Relaxed structures from a DFT study of gaseous TaCl3; name: tantalum trichloride

They can include metastable forms and fragments. An ion may have rearranged or come apart. Learned potentials proposed many of the starting structures.

The neutral form of TaCl3 (3 Cl and 1 Ta atoms, singlet), relaxed in ωB97X-D3(BJ):
4
pbc="F F F"
Ta -0.001 0.03 -0.002
Cl 1.055 -1.346 -1.448
Cl 0.036 2.267 -0.266
Cl -1.09 -0.951 1.715

The cation of TaCl3 (3 Cl and 1 Ta atoms, charge +1, doublet), relaxed in ωB97X-D3(BJ):
4
pbc="F F F"
Ta -0.008 -0.001 -0.005
Cl 1.142 -1.278 -1.383
Cl -0.002 2.186 -0.269
Cl -1.133 -0.907 1.657

The anion of TaCl3 (3 Cl and 1 Ta atoms, charge -1, quartet), relaxed in ωB97X-D3(BJ):
4
pbc="F F F"
Ta 0.001 0 0.001
Cl 0.504 -1.031 2.095
Cl 1.385 -0.41 -1.9
Cl -1.891 1.442 -0.196
